Relaxed crystal structures

SnO2 (Pbcn), relaxed in HSE06:
{"group": "Pbcn", "cell": {"a": 4.71, "b": 5.748, "c": 10.547}, "sites": [["Sn", "4a", 0, 0, 0], ["Sn", "4c", 0, 0.3156, 0.25], ["O", "8d", 0.7841, 0.2722, 0.0826], ["O", "8d", 0.2261, 0.041, 0.1665]]}
